Relaxed structures: R-3m PtCoO2(0001) on Fm-3m LaSb(100)

15 cells of PtCoO2(0001) on 5 of LaSb(100), with [5-720] along [01-3]; the film is strained by +3.9% and −0.1% in the plane and −0.5% along its normal. The learned potential PET-MAD placed the film on the substrate, for up to three pairs of terminations. DFT then relaxed up to 6 Å on each side of the interface, with the rest of the substrate held and the rest of the film rigid, and the same atoms of each slab alone.

The interface (30 Co, 20 La, 60 O, 30 Pt and 20 Sb atoms), relaxed in r2SCAN+rVV10:
160
Lattice="4.6235 9.2471 0 -9.2471 4.6235 0 0 0 35.84" pbc="T T F"
Sb -0.004 0.014 6.925
Sb -4.627 4.638 6.925
Sb -0.004 4.638 6.925
Sb -4.627 9.261 6.925
Sb -0.004 9.261 6.925
La -2.312 2.329 7.085
La -6.935 6.953 7.085
La -2.312 6.953 7.085
La 2.312 6.953 7.085
La -2.312 11.577 7.085
La 0.005 0.013 10.213
Sb -2.316 2.323 10.243
La -4.619 4.637 10.213
La 0.005 4.637 10.213
Sb -6.94 6.946 10.243
Sb -2.316 6.946 10.243
Sb 2.307 6.946 10.243
La -4.619 9.26 10.213
La 0.005 9.26 10.213
Sb -2.316 11.57 10.243
Sb -4.599 9.242 13.449
Sb 0.012 0.026 13.463
La -2.329 2.309 13.492
Sb -4.626 4.629 13.488
Sb -0.016 4.609 13.466
La -6.924 6.949 13.489
La -2.315 6.938 13.467
La 2.309 6.941 13.489
Sb -0.028 9.265 13.451
La -2.312 11.569 13.462
Sb 2.315 6.926 16.555
La 0.002 9.09 16.729
La -4.628 9.383 16.723
La -0.131 4.524 16.782
La -4.637 4.621 16.785
La -9.133 4.715 16.775
Sb -2.516 2.217 16.993
Sb -2.37 6.948 17.032
Sb -6.746 7.037 17.002
Sb -2.278 11.536 17.046
Pt -4.032 3.075 19.114
Pt -6.883 3.885 19.112
Pt -2.387 5.367 19.11
Pt -5.248 6.18 19.117
Pt 2.3 6.948 19.102
Pt -0.551 7.47 19.091
Pt -3.236 8.151 19.148
Pt -6.103 8.797 19.1
Pt 1.452 9.705 19.102
Pt -4.096 11.03 19.096
Pt -1.314 2.637 19.197
Pt 0.555 4.917 19.188
Pt -7.965 6.62 19.196
Pt 4.056 8.98 19.185
Pt -1.401 10.345 19.155
O -4.183 3.25 21.224
O -6.942 3.89 21.224
O -2.33 5.367 21.225
O -5.094 6.016 21.227
O 2.298 6.946 21.242
O -0.46 7.558 21.234
O -3.277 8.204 21.234
O -6.027 8.826 21.244
O 1.375 9.685 21.248
O -1.376 10.306 21.239
O -4.192 10.951 21.231
O -1.362 2.634 21.275
O 0.43 4.777 21.329
O -7.905 6.628 21.272
O 4.159 9.119 21.334
Co -0.178 1.492 22.234
Co -2.96 2.103 22.178
Co 1.663 3.66 22.209
Co -1.111 4.265 22.216
Co -3.885 4.88 22.173
Co -6.649 5.5 22.183
Co 0.743 6.427 22.202
Co -2.037 7.04 22.164
Co -4.81 7.668 22.178
Co 2.592 8.576 22.208
Co -0.176 9.187 22.185
Co -2.959 9.816 22.174
Co -5.73 10.439 22.186
Co -1.101 11.973 22.169
Co -3.875 12.597 22.197
O -1.753 0.977 23.148
O -2.682 3.739 23.134
O -5.437 4.363 23.128
O 1.968 5.296 23.146
O -0.83 5.919 23.138
O -3.589 6.523 23.123
O -6.354 7.138 23.134
O 1.032 8.061 23.141
O -1.744 8.673 23.127
O -4.51 9.301 23.133
O 0.111 10.837 23.128
O -2.651 11.449 23.126
O -5.427 12.069 23.144
O 0.115 3.141 23.159
O -8.192 4.976 23.151
Pt -1.736 0.974 25.137
Pt 0.114 3.132 25.137
Pt -2.661 3.748 25.137
Pt -5.435 4.365 25.137
Pt -8.209 4.981 25.137
Pt 1.963 5.29 25.137
Pt -0.811 5.906 25.137
Pt -3.585 6.523 25.137
Pt -6.359 7.139 25.137
Pt 1.038 8.064 25.137
Pt -1.736 8.68 25.137
Pt -4.51 9.297 25.137
Pt 0.114 10.838 25.137
Pt -2.661 11.454 25.137
Pt -5.435 12.071 25.137
O -1.735 0.975 27.108
O 0.114 3.133 27.108
O -2.66 3.749 27.108
O -5.434 4.366 27.108
O -8.208 4.982 27.108
O 1.964 5.29 27.108
O -0.81 5.907 27.108
O -3.584 6.523 27.108
O -6.358 7.14 27.108
O 1.039 8.065 27.108
O -1.735 8.681 27.108
O -4.509 9.297 27.108
O 0.114 10.839 27.108
O -2.66 11.455 27.108
O -5.434 12.072 27.108
Co -1.443 2.615 28.085
Co -4.217 3.231 28.085
Co -6.991 3.848 28.085
Co 0.406 4.773 28.085
Co -2.368 5.389 28.085
Co -5.142 6.005 28.085
Co -7.916 6.622 28.085
Co 2.256 6.93 28.085
Co -0.518 7.547 28.085
Co -3.292 8.163 28.085
Co -6.067 8.78 28.085
Co 4.105 9.088 28.085
Co 1.331 9.704 28.085
Co -1.443 10.321 28.085
Co -4.217 10.937 28.085
O -0.219 1.482 28.935
O -2.993 2.098 28.935
O 1.63 3.639 28.935
O -1.144 4.256 28.935
O -3.918 4.872 28.935
O -6.692 5.489 28.935
O 0.706 6.414 28.935
O -2.069 7.03 28.935
O -4.843 7.646 28.935
O 2.555 8.571 28.935
O -0.219 9.188 28.935
O -2.993 9.804 28.935
O -5.767 10.421 28.935
O -1.144 11.962 28.935
O -3.918 12.578 28.935

The strained slab of R-3m PtCoO2(0001) alone (30 Co, 60 O and 30 Pt atoms), relaxed in r2SCAN+rVV10:
120
Lattice="4.6235 9.2471 0 -9.2471 4.6235 0 0 0 23.04" pbc="T T F"
Pt -1.41 2.62 6.679
Pt -4.184 3.236 6.68
Pt -6.958 3.853 6.679
Pt 0.44 4.778 6.679
Pt -2.335 5.394 6.679
Pt -5.109 6.011 6.679
Pt -7.883 6.627 6.679
Pt 2.289 6.935 6.679
Pt -0.485 7.551 6.679
Pt -3.259 8.168 6.679
Pt -6.033 8.785 6.679
Pt 4.138 9.093 6.679
Pt 1.364 9.709 6.679
Pt -1.41 10.326 6.679
Pt -4.184 10.943 6.679
O -1.404 2.622 8.699
O -4.178 3.238 8.699
O -6.952 3.854 8.699
O 0.445 4.779 8.698
O -2.329 5.395 8.698
O -5.103 6.012 8.699
O -7.877 6.629 8.699
O 2.295 6.937 8.699
O -0.479 7.553 8.699
O -3.253 8.17 8.699
O -6.028 8.786 8.699
O 4.144 9.094 8.699
O 1.37 9.711 8.699
O -1.404 10.327 8.699
O -4.178 10.944 8.699
Co -0.186 1.486 9.643
Co -2.961 2.103 9.643
Co 1.663 3.644 9.643
Co -1.111 4.26 9.643
Co -3.885 4.877 9.643
Co -6.659 5.493 9.643
Co 0.738 6.418 9.643
Co -2.036 7.034 9.643
Co -4.81 7.651 9.643
Co 2.588 8.576 9.643
Co -0.186 9.192 9.643
Co -2.961 9.809 9.643
Co -5.735 10.425 9.643
Co -1.111 11.966 9.643
Co -3.885 12.583 9.643
O -1.743 0.967 10.593
O 0.107 3.125 10.593
O -2.668 3.741 10.593
O -5.441 4.358 10.593
O -8.216 4.974 10.593
O 1.956 5.283 10.593
O -0.818 5.899 10.593
O -3.592 6.516 10.593
O -6.366 7.132 10.593
O 1.031 8.056 10.593
O -1.743 8.673 10.593
O -4.517 9.29 10.593
O 0.107 10.831 10.593
O -2.667 11.447 10.593
O -5.442 12.063 10.593
Pt -1.74 0.969 12.592
Pt 0.109 3.126 12.592
Pt -2.665 3.743 12.592
Pt -5.439 4.359 12.592
Pt -8.213 4.976 12.592
Pt 1.959 5.284 12.592
Pt -0.816 5.901 12.592
Pt -3.59 6.517 12.592
Pt -6.364 7.133 12.592
Pt 1.034 8.058 12.592
Pt -1.74 8.675 12.592
Pt -4.514 9.291 12.592
Pt 0.109 10.832 12.592
Pt -2.665 11.449 12.592
Pt -5.439 12.065 12.592
O -1.739 0.969 14.564
O 0.11 3.127 14.564
O -2.664 3.744 14.564
O -5.438 4.36 14.564
O -8.212 4.976 14.564
O 1.96 5.285 14.564
O -0.815 5.901 14.564
O -3.589 6.518 14.564
O -6.363 7.134 14.564
O 1.035 8.059 14.564
O -1.739 8.675 14.564
O -4.513 9.292 14.564
O 0.11 10.833 14.564
O -2.664 11.45 14.564
O -5.438 12.066 14.564
Co -1.447 2.609 15.54
Co -4.221 3.226 15.54
Co -6.996 3.842 15.54
Co 0.402 4.767 15.54
Co -2.372 5.383 15.54
Co -5.146 6 15.54
Co -7.92 6.616 15.54
Co 2.252 6.924 15.54
Co -0.523 7.541 15.54
Co -3.297 8.158 15.54
Co -6.071 8.774 15.54
Co 4.101 9.082 15.54
Co 1.327 9.699 15.54
Co -1.447 10.315 15.54
Co -4.221 10.932 15.54
O -0.224 1.476 16.39
O -2.998 2.093 16.39
O 1.626 3.634 16.39
O -1.148 4.25 16.39
O -3.922 4.867 16.39
O -6.697 5.483 16.39
O 0.701 6.408 16.39
O -2.073 7.024 16.39
O -4.847 7.641 16.39
O 2.551 8.565 16.39
O -0.224 9.182 16.39
O -2.998 9.799 16.39
O -5.772 10.415 16.39
O -1.148 11.956 16.39
O -3.922 12.573 16.39

The interface (30 Co, 20 La, 60 O, 30 Pt and 20 Sb atoms), relaxed in r2SCAN+rVV10:
160
Lattice="4.6235 9.2471 0 -9.2471 4.6235 0 0 0 35.84" pbc="T T F"
Sb -0.004 0.014 6.932
Sb -4.627 4.638 6.932
Sb -0.004 4.638 6.932
Sb -4.627 9.261 6.932
Sb -0.004 9.261 6.932
La -2.312 2.329 7.093
La -6.935 6.953 7.093
La -2.312 6.953 7.093
La 2.312 6.953 7.093
La -2.312 11.577 7.093
La 0.005 0.013 10.22
La -4.619 4.637 10.22
La 0.005 4.637 10.22
La -4.619 9.26 10.22
La 0.005 9.26 10.22
Sb -2.316 2.323 10.25
Sb -6.94 6.946 10.25
Sb -2.316 6.946 10.25
Sb 2.307 6.946 10.25
Sb -2.316 11.57 10.25
La -2.309 2.308 13.402
Sb -4.625 4.631 13.43
La 2.316 6.949 13.413
La -6.933 6.957 13.404
Sb -9.227 4.62 13.501
Sb -0.016 4.645 13.507
La -2.311 6.946 13.538
Sb -4.598 9.258 13.54
Sb -0.03 9.252 13.537
La -2.312 11.561 13.531
Sb -2.287 2.329 16.444
Sb -7.075 6.81 16.451
Sb 2.207 6.873 16.452
La -4.662 4.568 16.773
Sb -2.444 7.001 16.928
Sb -2.319 11.418 16.924
La -4.976 9.188 17.142
La -0.087 4.561 17.192
La 0.233 9.25 17.165
La 4.561 9.231 17.155
O -1.871 3.997 19.045
O -4.694 4.601 19.047
O -2.79 6.773 19.035
O 0.833 11.024 19.044
O -1.952 11.666 19.031
O -0.966 1.172 19.09
O 0.854 3.382 19.079
O -7.507 5.19 19.068
O -0.048 6.117 19.077
O -5.587 7.416 19.061
O 1.752 8.323 19.052
O -1.003 8.909 19.106
O -3.774 9.523 19.122
O -6.495 10.104 19.08
O -4.689 12.332 19.081
Co -0.691 2.841 20.037
Co -3.458 3.449 19.999
Co -6.261 4.09 20.014
Co -1.6 5.604 20.039
Co -4.397 6.245 20.011
Co -7.166 6.853 20.013
Co 2.998 7.164 20.023
Co 0.234 7.766 20.05
Co 2.072 9.931 20.033
Co -0.698 10.547 20.043
Co -9.017 4.696 20.093
Co 1.174 4.997 20.053
Co -2.54 8.398 20.061
Co -5.32 9.003 20.099
Co -3.489 11.173 20.054
O 0.535 1.721 20.991
O -2.256 2.332 20.968
O -5.022 2.949 20.956
O -0.398 4.478 20.987
O -3.177 5.089 20.958
O -5.945 5.719 20.96
O 1.459 6.642 20.981
O -1.325 7.255 20.991
O -4.083 7.846 20.992
O -6.877 8.473 20.995
O 3.273 8.792 20.992
O 0.515 9.419 20.986
O -2.268 10.036 20.996
O -5.035 10.676 21
O -3.158 12.798 20.99
Pt 0.533 1.716 22.973
Pt -2.249 2.334 22.963
Pt -5.016 2.945 22.958
Pt -0.398 4.483 22.971
Pt -3.171 5.092 22.958
Pt -5.94 5.716 22.961
Pt 1.457 6.644 22.97
Pt -1.318 7.259 22.973
Pt -4.086 7.855 22.975
Pt -6.87 8.483 22.976
Pt 3.289 8.799 22.973
Pt 0.522 9.42 22.971
Pt -2.257 10.033 22.976
Pt -5.024 10.667 22.978
Pt -3.156 12.804 22.974
O 0.534 1.712 24.961
O -2.24 2.329 24.961
O -5.014 2.945 24.961
O -0.391 4.486 24.961
O -3.165 5.103 24.961
O -5.939 5.719 24.961
O 1.459 6.644 24.961
O -1.316 7.26 24.961
O -4.09 7.877 24.961
O -6.864 8.493 24.961
O 3.308 8.801 24.961
O 0.534 9.418 24.961
O -2.24 10.034 24.961
O -5.014 10.651 24.961
O -3.165 12.809 24.961
Co -1.024 1.193 25.904
Co 0.825 3.351 25.904
Co -1.949 3.967 25.904
Co -4.723 4.583 25.904
Co -7.497 5.2 25.904
Co 2.675 5.508 25.904
Co -0.099 6.125 25.904
Co -2.873 6.741 25.904
Co -5.648 7.358 25.904
Co 1.75 8.282 25.904
Co -1.024 8.899 25.904
Co -3.798 9.515 25.904
Co 0.825 11.056 25.904
Co -1.949 11.673 25.904
Co -4.723 12.289 25.904
O -0.73 2.832 26.823
O -3.504 3.449 26.823
O -6.278 4.065 26.823
O -9.052 4.682 26.823
O 1.12 4.99 26.823
O -1.655 5.606 26.823
O -4.429 6.223 26.823
O -7.203 6.839 26.823
O 2.969 7.147 26.823
O 0.195 7.764 26.823
O -2.579 8.38 26.823
O -5.353 8.997 26.823
O 2.044 9.922 26.823
O -0.73 10.538 26.823
O -3.504 11.155 26.823
Pt -0.718 2.852 28.895
Pt -3.492 3.469 28.895
Pt -6.266 4.085 28.895
Pt -9.04 4.702 28.895
Pt 1.132 5.01 28.895
Pt -1.643 5.626 28.895
Pt -4.417 6.243 28.895
Pt -7.191 6.859 28.895
Pt 2.981 7.168 28.895
Pt 0.207 7.784 28.895
Pt -2.567 8.401 28.895
Pt -5.341 9.017 28.895
Pt 2.056 9.942 28.895
Pt -0.718 10.558 28.895
Pt -3.492 11.175 28.895

The strained slab of R-3m PtCoO2(0001) alone (30 Co, 60 O and 30 Pt atoms), relaxed in r2SCAN+rVV10:
120
Lattice="4.6235 9.2471 0 -9.2471 4.6235 0 0 0 23.04" pbc="T T F"
O -0.993 1.209 6.636
O 0.857 3.366 6.637
O -1.917 3.983 6.636
O -4.692 4.6 6.636
O -7.466 5.216 6.636
O 2.706 5.524 6.637
O -0.068 6.141 6.636
O -2.842 6.757 6.637
O -5.616 7.373 6.636
O 1.781 8.298 6.636
O -0.993 8.915 6.637
O -3.767 9.531 6.636
O 0.857 11.072 6.637
O -1.918 11.689 6.636
O -4.691 12.306 6.636
Co -0.694 2.85 7.5
Co -3.468 3.466 7.499
Co -6.242 4.083 7.5
Co -9.016 4.699 7.499
Co 1.156 5.007 7.5
Co -1.618 5.624 7.5
Co -4.392 6.24 7.5
Co -7.167 6.857 7.5
Co 3.005 7.165 7.5
Co 0.231 7.782 7.5
Co -2.543 8.398 7.5
Co -5.317 9.014 7.5
Co 2.081 9.939 7.5
Co -0.694 10.556 7.499
Co -3.468 11.172 7.5
O 0.522 1.714 8.478
O -2.252 2.33 8.478
O -5.026 2.947 8.479
O -0.403 4.488 8.479
O -3.177 5.104 8.479
O -5.951 5.721 8.478
O 1.447 6.646 8.478
O -1.327 7.262 8.478
O -4.102 7.879 8.478
O -6.876 8.495 8.478
O 3.296 8.803 8.479
O 0.522 9.42 8.479
O -2.252 10.036 8.478
O -5.027 10.653 8.478
O -3.177 12.81 8.478
Pt 0.527 1.714 10.456
Pt -2.247 2.331 10.456
Pt -5.021 2.947 10.456
Pt -0.398 4.488 10.456
Pt -3.172 5.105 10.456
Pt -5.946 5.721 10.456
Pt 1.452 6.646 10.456
Pt -1.323 7.262 10.456
Pt -4.097 7.879 10.456
Pt -6.871 8.495 10.456
Pt 3.301 8.804 10.456
Pt 0.527 9.42 10.456
Pt -2.247 10.037 10.456
Pt -5.021 10.653 10.456
Pt -3.172 12.811 10.456
O 0.528 1.714 12.456
O -2.247 2.331 12.456
O -5.021 2.947 12.456
O -0.397 4.488 12.456
O -3.171 5.105 12.456
O -5.945 5.721 12.456
O 1.452 6.646 12.456
O -1.322 7.262 12.456
O -4.096 7.879 12.456
O -6.87 8.495 12.456
O 3.302 8.804 12.456
O 0.528 9.42 12.456
O -2.247 10.037 12.456
O -5.021 10.653 12.456
O -3.171 12.811 12.456
Co -1.03 1.195 13.398
Co 0.819 3.353 13.398
Co -1.955 3.969 13.398
Co -4.729 4.586 13.398
Co -7.503 5.202 13.398
Co 2.669 5.51 13.398
Co -0.105 6.127 13.398
Co -2.88 6.743 13.398
Co -5.654 7.36 13.398
Co 1.744 8.285 13.398
Co -1.03 8.901 13.398
Co -3.804 9.518 13.398
Co 0.819 11.059 13.398
Co -1.955 11.675 13.398
Co -4.729 12.292 13.398
O -0.736 2.834 14.318
O -3.51 3.451 14.318
O -6.284 4.067 14.318
O -9.058 4.684 14.318
O 1.113 4.992 14.318
O -1.661 5.609 14.318
O -4.435 6.225 14.318
O -7.209 6.842 14.318
O 2.963 7.15 14.318
O 0.189 7.766 14.318
O -2.585 8.383 14.318
O -5.359 8.999 14.318
O 2.038 9.924 14.318
O -0.736 10.54 14.318
O -3.51 11.157 14.318
Pt -0.724 2.854 16.39
Pt -3.498 3.471 16.39
Pt -6.272 4.088 16.39
Pt -9.046 4.704 16.39
Pt 1.125 5.012 16.39
Pt -1.649 5.629 16.39
Pt -4.423 6.245 16.39
Pt -7.197 6.862 16.39
Pt 2.975 7.17 16.39
Pt 0.201 7.786 16.39
Pt -2.573 8.403 16.39
Pt -5.348 9.019 16.39
Pt 2.05 9.944 16.39
Pt -0.724 10.56 16.39
Pt -3.498 11.177 16.39
